Relaxed structures from a DFT study of Ni substituting for Si at the (111) twin boundary in MnP-type NiSi

They can include metastable forms and reference structures, such as a clean host or a free molecule. Learned potentials proposed many of the starting structures, and made any amorphous part.

A periodic cell (Ni121Si119), relaxed in r2SCAN with the first 42 atoms held:
240
Lattice="10.3848 6.2326 0 -7.9396 6.2326 0 0 0 25.4229" pbc="T T T"
Ni 0.103 1.314 0
Ni -0.793 5.013 0
Ni 5.316 5.013 0
Ni -1.729 7.547 0
Ni 4.38 7.547 0
Ni 3.484 11.246 0
Si -4.029 7.242 1.133
Si 2.079 7.241 1.133
Si 8.188 7.241 1.133
Ni 2.18 2.553 1.3
Si -0.035 3.245 1.3
Si -2.482 4.264 1.333
Si 3.626 4.264 1.333
Ni 0.349 8.785 1.3
Ni 6.457 8.785 1.3
Si -1.867 9.478 1.3
Si 4.241 9.478 1.3
Si 1.794 10.497 1.333
Ni -4.705 5.041 1.553
Ni 1.403 5.041 1.553
Ni 7.512 5.041 1.553
Si -6.441 6.582 1.653
Si -0.333 6.581 1.653
Si 5.776 6.581 1.653
Si -6.441 6.582 23.769
Si -0.333 6.581 23.769
Si 5.776 6.581 23.769
Ni -4.705 5.041 23.87
Ni 1.403 5.041 23.87
Ni 7.512 5.041 23.87
Ni 2.18 2.553 24.123
Si -0.035 3.245 24.123
Si -2.482 4.264 24.09
Si 3.626 4.264 24.09
Ni 0.349 8.785 24.123
Ni 6.457 8.785 24.123
Si -1.867 9.478 24.123
Si 4.241 9.478 24.123
Si 1.794 10.497 24.09
Si -4.029 7.242 24.29
Si 2.079 7.241 24.29
Si 8.188 7.241 24.29
Ni -2.556 6.249 2.488
Ni 3.553 6.245 2.485
Ni 9.659 6.247 2.49
Ni -1.699 2.525 2.756
Ni -3.531 8.761 2.759
Ni 2.578 8.759 2.756
Si 2.131 2.178 3.504
Si 0.307 8.404 3.508
Si 6.408 8.405 3.502
Ni 0.421 3.697 3.678
Ni -1.408 9.924 3.675
Ni 4.697 9.926 3.674
Si -4.295 5.479 3.808
Si 1.818 5.481 3.819
Si 7.925 5.473 3.815
Si -1.828 4.499 3.883
Si 4.283 4.498 3.898
Si 2.448 10.729 3.891
Ni -6.527 6.242 4.001
Ni -0.415 6.243 4.006
Ni 5.693 6.24 4
Si 3.965 7.763 4.247
Si -0.309 1.537 4.254
Si -2.139 7.769 4.253
Ni -4.395 7.474 4.99
Ni 1.711 7.473 5.004
Ni 7.814 7.467 4.991
Ni -3.546 3.734 5.234
Ni 2.566 3.745 5.241
Ni 0.736 9.968 5.247
Si 0.315 3.426 5.977
Si -1.527 9.665 5.966
Si 4.583 9.66 5.959
Ni -1.408 4.95 6.162
Ni 4.691 4.953 6.196
Ni 2.874 11.186 6.178
Si -6.118 6.719 6.317
Si 0.001 6.699 6.336
Si 6.094 6.708 6.321
Si -3.659 5.721 6.391
Si 2.452 5.714 6.442
Si 8.543 5.719 6.412
Ni -0.441 1.251 6.531
Ni -2.26 7.487 6.538
Ni 3.852 7.49 6.526
Si -2.14 2.783 6.738
Si 3.969 2.791 6.755
Si 2.141 9.016 6.764
Ni 1.747 2.466 7.429
Ni -0.108 8.711 7.463
Ni 5.993 8.71 7.458
Ni -5.376 4.972 7.722
Ni 0.73 4.968 7.722
Ni 6.802 4.973 7.733
Si -1.506 4.665 8.447
Si 4.419 4.601 8.524
Si 2.759 10.926 8.468
Ni -3.216 6.17 8.694
Ni 9.007 6.241 8.705
Ni 2.885 6.267 8.707
Si 0.052 1.799 8.802
Si -1.772 7.911 8.823
Si 4.282 7.963 8.814
Si 0.669 6.938 8.905
Si -5.455 7.009 8.871
Si 6.751 6.966 8.894
Ni -2.255 2.507 9.01
Ni -3.929 8.633 9.001
Ni 2.016 8.774 9.055
Si -3.95 4.032 9.2
Si 0.318 10.303 9.191
Ni 2.236 4.008 9.426
Ni 6.007 3.686 9.929
Ni 4.161 9.93 9.946
Ni -0.195 3.697 9.977
Ni -7.188 6.232 10.207
Ni -1.079 6.189 10.232
Ni 5.023 6.193 10.201
Si 2.791 5.752 11.005
Si -3.309 5.864 11.042
Si 8.915 5.877 11.042
Ni -5.04 7.411 11.12
Ni 1.075 7.387 11.169
Ni 7.165 7.404 11.157
Si 0.677 2.001 11.329
Si 4.305 2.982 11.337
Si -1.798 2.962 11.405
Ni -4.007 3.663 11.41
Si -1.154 8.188 11.365
Si 4.941 8.176 11.352
Si 2.508 9.194 11.401
Ni 0.299 9.896 11.392
Si 0.431 5.173 11.539
Si -5.727 5.222 11.561
Si 6.497 5.196 11.555
Ni 2.139 3.614 11.774
Ni -1.003 1.203 12.699
Ni -1.904 4.902 12.706
Ni 4.228 4.912 12.728
Ni -2.848 7.437 12.69
Ni 3.258 7.405 12.675
Ni 2.365 11.13 12.703
Si -5.716 5.213 13.828
Si 0.424 5.165 13.828
Si 6.505 5.207 13.828
Si 0.691 1.983 14.002
Si -1.762 2.968 14.004
Si 4.343 2.966 13.975
Ni -3.987 3.661 14.003
Si -1.159 8.182 14.027
Si 4.947 8.182 14.013
Si 2.505 9.182 13.985
Ni 0.293 9.89 14.001
Ni 2.161 3.65 14.171
Ni 1.062 7.392 14.234
Si -3.306 5.868 14.347
Ni -5.045 7.407 14.258
Ni 7.171 7.409 14.252
Si 2.808 5.87 14.375
Si 8.906 5.867 14.351
Ni -7.201 6.219 15.171
Ni -1.08 6.195 15.168
Ni 5.023 6.205 15.183
Ni 4.157 9.922 15.446
Ni -0.119 3.693 15.482
Ni 5.997 3.692 15.456
Si -3.959 4.047 16.204
Si 0.326 10.281 16.203
Si 2.155 4.069 16.306
Ni -2.242 2.53 16.372
Ni 3.855 2.542 16.359
Ni 2.032 8.756 16.363
Si -5.472 6.981 16.511
Si 0.639 6.97 16.503
Si 6.753 6.975 16.511
Si 0.012 1.722 16.596
Si -1.832 7.949 16.58
Si 4.292 7.959 16.587
Ni -3.242 6.213 16.698
Ni 2.877 6.231 16.731
Ni 8.985 6.213 16.703
Si 2.768 10.919 16.939
Si -1.517 4.694 16.951
Si 4.607 4.695 16.955
Ni -5.369 4.977 17.694
Ni 0.726 4.991 17.733
Ni 6.853 4.978 17.696
Ni -0.117 8.716 17.934
Ni 6.003 8.717 17.945
Ni 1.715 2.477 17.977
Si -2.129 2.793 18.663
Si 3.976 2.797 18.654
Si 2.143 9.02 18.655
Ni -0.424 1.261 18.886
Ni -2.256 7.496 18.877
Ni 3.858 7.499 18.883
Si -3.649 5.731 19.018
Si 2.463 5.738 19.04
Si 8.57 5.731 19.022
Si -6.111 6.716 19.105
Si -0.005 6.74 19.11
Si 6.111 6.726 19.101
Ni -1.397 4.965 19.245
Ni 4.72 4.962 19.248
Ni 2.882 11.188 19.237
Si 0.306 3.43 19.476
Si -1.518 9.661 19.454
Si 4.593 9.662 19.458
Ni -3.536 3.741 20.174
Ni 2.574 3.741 20.181
Ni 0.74 9.971 20.168
Ni -4.391 7.48 20.42
Ni 1.721 7.483 20.433
Ni 7.83 7.478 20.428
Si -0.302 1.533 21.176
Si -2.135 7.768 21.169
Si 3.977 7.77 21.172
Ni -6.518 6.24 21.42
Ni -0.411 6.244 21.421
Ni 5.7 6.243 21.419
Si -1.821 4.499 21.533
Si 4.287 4.501 21.535
Si 2.454 10.728 21.528
Si -4.287 5.481 21.609
Si 1.82 5.481 21.614
Si 7.929 5.478 21.609
Ni -1.405 9.928 21.744
Ni 4.706 9.928 21.748
Ni 0.429 3.694 21.757
Si 2.141 2.173 21.918
Si 0.308 8.412 21.918
Si 6.418 8.41 21.917
Ni -1.697 2.527 22.666
Ni -3.527 8.76 22.662
Ni 2.582 8.76 22.665
Ni -2.554 6.247 22.934
Ni 3.556 6.248 22.936
Ni 9.662 6.245 22.934

A slab (Ni121Si119), relaxed in r2SCAN with the first 42 atoms held:
240
Lattice="10.3848 6.2326 0 -7.9396 6.2326 0 0 0 37.08" pbc="T T F"
Si -6.46 6.604 17.323
Si -0.352 6.603 17.323
Si 5.756 6.603 17.323
Ni -4.723 5.061 17.432
Ni 1.385 5.062 17.432
Ni 7.494 5.061 17.432
Si -2.501 4.282 17.643
Si 3.607 4.282 17.643
Si 1.776 10.515 17.643
Ni 2.162 2.571 17.686
Si -0.055 3.265 17.675
Ni 0.33 8.804 17.686
Ni 6.438 8.804 17.686
Si -1.886 9.498 17.675
Si 4.222 9.498 17.675
Si -4.05 7.264 17.844
Si 2.059 7.263 17.844
Si 8.167 7.263 17.844
Ni 0.085 1.333 18.978
Ni -0.811 5.036 18.977
Ni 5.298 5.035 18.977
Ni -1.746 7.565 18.978
Ni 4.362 7.565 18.978
Ni 3.466 11.268 18.977
Si -4.04 7.27 20.108
Si 2.068 7.269 20.108
Si 8.176 7.269 20.108
Ni 2.168 2.575 20.275
Si -0.048 3.268 20.272
Si -2.494 4.283 20.309
Si 3.614 4.283 20.309
Ni 0.337 8.808 20.275
Ni 6.445 8.808 20.275
Si -1.879 9.5 20.272
Si 4.229 9.5 20.272
Si 1.783 10.516 20.309
Ni -4.713 5.064 20.511
Ni 1.395 5.064 20.511
Ni 7.504 5.064 20.511
Si -6.449 6.605 20.629
Si -0.341 6.605 20.629
Si 5.767 6.605 20.629
Ni -0.961 1 6.498
Ni -2.792 7.233 6.498
Ni 3.316 7.233 6.498
Ni -1.703 4.9 6.86
Ni 4.405 4.9 6.86
Ni 2.574 11.132 6.86
Si -5.632 5.254 7.185
Si 0.476 5.254 7.185
Si 6.584 5.254 7.184
Si 0.715 1.933 7.529
Si -1.793 2.803 7.473
Si 4.315 2.803 7.473
Si -1.116 8.166 7.529
Si 4.992 8.166 7.529
Si 2.484 9.036 7.473
Ni -3.953 3.65 7.609
Ni 2.155 3.65 7.609
Ni 0.324 9.883 7.609
Ni -5.076 7.37 7.869
Ni 1.032 7.37 7.868
Ni 7.141 7.37 7.868
Si -3.357 5.818 8.052
Si 2.751 5.818 8.052
Si 8.859 5.818 8.052
Ni -7.154 6.217 8.806
Ni -1.046 6.218 8.806
Ni 5.062 6.217 8.806
Ni -0.141 3.713 8.914
Ni 5.967 3.713 8.914
Ni 4.135 9.945 8.914
Si -4.02 4.028 9.793
Si 2.088 4.027 9.793
Si 0.257 10.26 9.793
Ni -2.258 2.537 9.916
Ni 3.85 2.537 9.916
Ni 2.019 8.77 9.916
Si 0.001 1.758 10.109
Si -5.479 6.99 10.11
Si 0.629 6.99 10.109
Si 6.737 6.99 10.11
Si -1.831 7.991 10.109
Si 4.277 7.991 10.109
Ni -3.24 6.22 10.315
Ni 2.868 6.22 10.314
Ni 8.977 6.22 10.315
Si -1.516 4.673 10.481
Si 4.592 4.673 10.481
Si 2.761 10.906 10.481
Ni -5.393 4.996 11.281
Ni 0.715 4.996 11.281
Ni 6.823 4.996 11.281
Ni 1.69 2.501 11.529
Ni -0.141 8.734 11.529
Ni 5.966 8.734 11.529
Si -2.161 2.815 12.207
Si 3.948 2.815 12.207
Si 2.116 9.048 12.206
Ni -0.445 1.293 12.439
Ni -2.277 7.526 12.439
Ni 3.831 7.525 12.439
Si -3.676 5.759 12.604
Si 2.432 5.759 12.603
Si 8.54 5.759 12.604
Si -6.138 6.748 12.669
Si -0.029 6.748 12.669
Si 6.079 6.748 12.669
Ni -1.429 4.984 12.791
Ni 4.68 4.984 12.791
Ni 2.848 11.217 12.79
Si 0.28 3.453 13.023
Si -1.551 9.686 13.023
Si 4.556 9.686 13.023
Ni -3.561 3.759 13.736
Ni 2.547 3.759 13.736
Ni 0.716 9.992 13.736
Ni -4.411 7.508 13.99
Ni 1.697 7.507 13.989
Ni 7.806 7.508 13.989
Si -0.323 1.558 14.73
Si -2.155 7.79 14.73
Si 3.953 7.79 14.73
Ni -6.545 6.265 14.98
Ni -0.437 6.265 14.98
Ni 5.672 6.264 14.98
Si -1.845 4.518 15.084
Si 4.263 4.519 15.085
Si 2.431 10.751 15.084
Si -4.31 5.504 15.171
Si 1.798 5.504 15.171
Si 7.906 5.504 15.171
Ni 0.403 3.722 15.306
Ni -1.428 9.954 15.307
Ni 4.68 9.954 15.307
Si 2.115 2.201 15.48
Si 0.284 8.434 15.48
Si 6.392 8.434 15.48
Ni -1.717 2.547 16.219
Ni -3.549 8.78 16.219
Ni 2.559 8.78 16.219
Ni -2.574 6.267 16.495
Ni 3.534 6.267 16.494
Ni 9.643 6.267 16.495
Ni 3.551 6.271 21.446
Ni -2.562 6.27 21.454
Ni 9.652 6.27 21.459
Ni -1.705 2.548 21.736
Ni -3.536 8.784 21.738
Ni 2.569 8.783 21.732
Si 2.125 2.192 22.473
Si 0.296 8.435 22.478
Si 6.409 8.435 22.479
Ni 0.419 3.716 22.629
Ni -1.413 9.954 22.643
Ni 4.695 9.952 22.632
Si -4.3 5.506 22.773
Si 1.81 5.502 22.766
Si 7.916 5.507 22.78
Si -1.833 4.521 22.869
Si 4.282 4.528 22.865
Si 2.44 10.753 22.866
Ni -6.535 6.263 22.97
Ni -0.424 6.265 22.975
Ni 5.684 6.269 22.984
Si -0.315 1.556 23.238
Si -2.14 7.792 23.224
Si 3.965 7.79 23.212
Ni -4.394 7.503 23.956
Ni 1.708 7.499 23.958
Ni 7.82 7.505 23.964
Ni -3.562 3.77 24.217
Ni 2.567 3.759 24.192
Ni 0.722 9.998 24.218
Si 0.298 3.461 24.913
Si -1.53 9.689 24.938
Si 4.571 9.667 24.92
Ni -1.419 4.997 25.161
Ni 4.697 4.993 25.173
Ni 2.864 11.208 25.153
Si 2.438 5.745 25.332
Si -6.129 6.743 25.267
Si -0.01 6.744 25.288
Si 6.113 6.737 25.301
Si -3.66 5.767 25.362
Si 8.574 5.766 25.382
Ni -0.431 1.31 25.55
Ni -2.255 7.523 25.519
Ni 3.85 7.511 25.497
Si -2.145 2.83 25.707
Si 3.969 2.821 25.713
Si 2.132 9.036 25.712
Ni 1.717 2.511 26.406
Ni -0.119 8.722 26.439
Ni 5.984 8.724 26.435
Ni -5.365 4.966 26.654
Ni 0.729 4.981 26.662
Ni 6.866 4.985 26.686
Si 2.757 10.875 27.445
Si -1.518 4.703 27.471
Si 4.611 4.679 27.482
Ni 2.889 6.193 27.595
Ni -3.243 6.21 27.67
Ni 9.003 6.205 27.688
Si -5.482 6.974 27.778
Si 4.319 7.918 27.826
Si -1.801 7.959 27.843
Si 0.12 1.734 27.905
Ni -2.181 2.493 27.937
Si 0.629 6.935 27.887
Si 6.759 6.972 27.887
Ni 3.877 2.52 27.971
Ni 2.035 8.697 27.974
Si -3.959 4.002 28.183
Si 2.136 4.047 28.159
Si 0.339 10.268 28.183
Ni -0.117 3.777 28.939
Ni 4.156 9.891 28.927
Ni 6.022 3.729 28.951
Ni -7.123 6.094 29.112
Ni -1.087 6.201 29.259
Ni 5.06 6.187 29.275
Ni -4.952 7.32 29.92
Si -3.216 5.821 30.024
Si 2.883 5.896 29.991
Ni -0.601 1.613 30.051
Si 9.111 5.748 30.137
Ni 1.004 7.322 30.131
Ni 7.229 7.425 30.104
Si -1.976 3.285 30.237
Ni 2.279 3.634 30.286
Si 2.493 8.965 30.332
Si 4.384 2.75 30.355
Ni -4.108 3.675 30.392
Si -1.22 8.204 30.398
Si 4.874 8.167 30.392
Ni 0.37 9.831 30.356
Si 6.755 5.25 30.541
Si -5.617 5.307 30.544
Si 0.619 5.139 30.619

A slab (Ni121Si119), relaxed in r2SCAN with the first 42 atoms held:
240
Lattice="10.3848 6.2326 0 -7.9396 6.2326 0 0 0 37.08" pbc="T T F"
Si -6.46 6.604 17.323
Si -0.352 6.603 17.323
Si 5.756 6.603 17.323
Ni -4.723 5.061 17.432
Ni 1.385 5.062 17.432
Ni 7.494 5.061 17.432
Si -2.501 4.282 17.643
Si 3.607 4.282 17.643
Si 1.776 10.515 17.643
Ni 2.162 2.571 17.686
Si -0.055 3.265 17.675
Ni 0.33 8.804 17.686
Ni 6.438 8.804 17.686
Si -1.886 9.498 17.675
Si 4.222 9.498 17.675
Si -4.05 7.264 17.844
Si 2.059 7.263 17.844
Si 8.167 7.263 17.844
Ni 0.085 1.333 18.978
Ni -0.811 5.036 18.977
Ni 5.298 5.035 18.977
Ni -1.746 7.565 18.978
Ni 4.362 7.565 18.978
Ni 3.466 11.268 18.977
Si -4.04 7.27 20.108
Si 2.068 7.269 20.108
Si 8.176 7.269 20.108
Ni 2.168 2.575 20.275
Si -0.048 3.268 20.272
Si -2.494 4.283 20.309
Si 3.614 4.283 20.309
Ni 0.337 8.808 20.275
Ni 6.445 8.808 20.275
Si -1.879 9.5 20.272
Si 4.229 9.5 20.272
Si 1.783 10.516 20.309
Ni -4.713 5.064 20.511
Ni 1.395 5.064 20.511
Ni 7.504 5.064 20.511
Si -6.449 6.605 20.629
Si -0.341 6.605 20.629
Si 5.767 6.605 20.629
Ni -0.961 1 6.497
Ni -2.792 7.232 6.498
Ni 3.316 7.232 6.498
Ni -1.703 4.899 6.86
Ni 4.405 4.899 6.86
Ni 2.574 11.132 6.86
Si -5.632 5.254 7.184
Si 0.477 5.254 7.184
Si 6.584 5.254 7.185
Si 0.715 1.933 7.528
Si -1.793 2.803 7.473
Si 4.315 2.802 7.473
Si -1.116 8.166 7.529
Si 4.992 8.166 7.529
Si 2.484 9.035 7.472
Ni -3.953 3.65 7.609
Ni 2.155 3.65 7.609
Ni 0.324 9.882 7.609
Ni -5.076 7.37 7.868
Ni 1.033 7.37 7.868
Ni 7.141 7.37 7.869
Si -3.357 5.817 8.052
Si 2.751 5.817 8.052
Si 8.859 5.817 8.052
Ni -7.154 6.217 8.806
Ni -1.046 6.217 8.806
Ni 5.062 6.217 8.806
Ni -0.141 3.713 8.914
Ni 5.967 3.713 8.914
Ni 4.136 9.945 8.914
Si -4.02 4.027 9.793
Si 2.088 4.027 9.793
Si 0.257 10.26 9.793
Ni -2.258 2.537 9.916
Ni 3.85 2.537 9.916
Ni 2.019 8.769 9.916
Si 0.001 1.758 10.109
Si -5.479 6.99 10.109
Si 0.629 6.99 10.11
Si 6.737 6.99 10.11
Si -1.831 7.991 10.109
Si 4.277 7.991 10.109
Ni -3.239 6.22 10.315
Ni 2.869 6.22 10.315
Ni 8.977 6.22 10.314
Si -1.516 4.673 10.48
Si 4.592 4.673 10.48
Si 2.761 10.906 10.481
Ni -5.393 4.996 11.281
Ni 0.715 4.996 11.281
Ni 6.823 4.996 11.281
Ni 1.69 2.501 11.529
Ni -0.142 8.734 11.529
Ni 5.967 8.734 11.529
Si -2.16 2.815 12.207
Si 3.948 2.815 12.206
Si 2.116 9.047 12.206
Ni -0.445 1.293 12.439
Ni -2.277 7.525 12.439
Ni 3.832 7.525 12.439
Si -3.676 5.759 12.604
Si 2.432 5.759 12.604
Si 8.541 5.759 12.603
Si -6.138 6.748 12.669
Si -0.029 6.748 12.669
Si 6.079 6.748 12.669
Ni -1.429 4.984 12.79
Ni 4.679 4.984 12.79
Ni 2.848 11.216 12.791
Si 0.28 3.453 13.023
Si -1.551 9.686 13.023
Si 4.557 9.686 13.023
Ni -3.561 3.759 13.736
Ni 2.547 3.759 13.736
Ni 0.716 9.991 13.736
Ni -4.411 7.508 13.989
Ni 1.698 7.508 13.989
Ni 7.806 7.507 13.989
Si -0.323 1.558 14.73
Si -2.155 7.79 14.73
Si 3.954 7.79 14.73
Ni -6.544 6.265 14.98
Ni -0.437 6.265 14.98
Ni 5.672 6.265 14.98
Si -1.845 4.519 15.085
Si 4.263 4.519 15.084
Si 2.432 10.751 15.084
Si -4.31 5.504 15.171
Si 1.798 5.504 15.171
Si 7.906 5.504 15.171
Ni 0.403 3.722 15.306
Ni -1.428 9.954 15.307
Ni 4.68 9.955 15.307
Si 2.115 2.201 15.479
Si 0.284 8.434 15.48
Si 6.392 8.434 15.48
Ni -1.717 2.547 16.219
Ni -3.549 8.78 16.219
Ni 2.559 8.78 16.22
Ni -2.574 6.267 16.495
Ni 3.534 6.267 16.494
Ni 9.642 6.267 16.494
Ni -2.561 6.273 21.452
Ni 3.547 6.271 21.456
Ni 9.653 6.27 21.455
Ni -1.709 2.551 21.734
Ni -3.538 8.781 21.743
Ni 2.569 8.782 21.735
Si 2.127 2.193 22.477
Si 0.296 8.43 22.476
Si 6.403 8.43 22.473
Ni 0.419 3.719 22.628
Ni -1.414 9.948 22.648
Ni 4.694 9.953 22.632
Si -4.301 5.512 22.774
Si 1.814 5.496 22.776
Si 7.915 5.5 22.773
Si -1.829 4.528 22.864
Si 4.281 4.524 22.864
Si 2.442 10.754 22.868
Ni -6.536 6.262 22.979
Ni -0.419 6.267 22.977
Ni 5.685 6.264 22.975
Si -0.313 1.56 23.223
Si -2.143 7.786 23.23
Si 3.967 7.792 23.218
Ni -4.405 7.505 23.981
Ni 1.715 7.496 23.956
Ni 7.817 7.5 23.952
Ni -3.555 3.768 24.195
Ni 2.572 3.758 24.198
Ni 0.723 9.992 24.209
Si 0.3 3.459 24.912
Si -1.526 9.679 24.948
Si 4.57 9.683 24.92
Ni -1.41 5.005 25.159
Ni 4.695 4.979 25.164
Ni 2.847 11.209 25.171
Si -6.125 6.718 25.29
Si 6.1 6.737 25.286
Si -0.003 6.767 25.296
Si 2.45 5.747 25.374
Si -3.662 5.754 25.359
Si 8.547 5.757 25.36
Ni -0.43 1.298 25.52
Ni -2.255 7.517 25.523
Ni 3.848 7.515 25.507
Si -2.128 2.837 25.673
Si 3.968 2.815 25.749
Si 2.119 9.035 25.71
Ni 1.715 2.481 26.38
Ni 6.008 8.743 26.404
Ni -0.137 8.723 26.471
Ni -5.369 4.962 26.675
Ni 0.706 5.008 26.66
Ni 6.841 4.988 26.706
Si -1.515 4.717 27.479
Si 4.588 4.666 27.465
Si 2.775 10.891 27.469
Ni -3.244 6.21 27.645
Ni 9.021 6.199 27.626
Ni 2.869 6.213 27.684
Si 6.805 7.002 27.828
Si 4.313 7.978 27.793
Si 0.077 1.714 27.886
Ni -2.183 2.507 27.907
Si -5.508 6.948 27.864
Si -1.822 7.963 27.873
Ni 3.844 2.484 28.027
Si 0.619 6.936 27.968
Ni 2.05 8.708 27.955
Si 2.063 4.003 28.082
Si -3.962 4.017 28.191
Si 0.31 10.268 28.221
Ni -0.157 3.674 28.943
Ni 5.975 3.733 28.985
Ni 4.135 9.922 28.992
Ni 5.137 6.242 29.121
Ni -7.208 6.151 29.175
Ni -1.114 6.221 29.274
Ni 3.6 4.482 29.673
Ni 1.28 5.277 29.895
Si -3.263 5.834 30.014
Si 9.008 5.954 30.039
Ni -5.084 7.32 30.078
Ni 7.214 7.512 30.071
Ni 0.97 7.646 30.12
Si -1.938 3.213 30.171
Si 3.015 6.648 30.212
Si 2.307 9.415 30.226
Si 1.771 3.077 30.345
Si 4.939 8.16 30.339
Ni -4.096 3.688 30.405
Ni 0.182 9.997 30.418
Si -1.218 8.192 30.457
Si -3.528 8.812 30.486
Si -5.671 5.273 30.622
Si 6.664 5.389 30.586
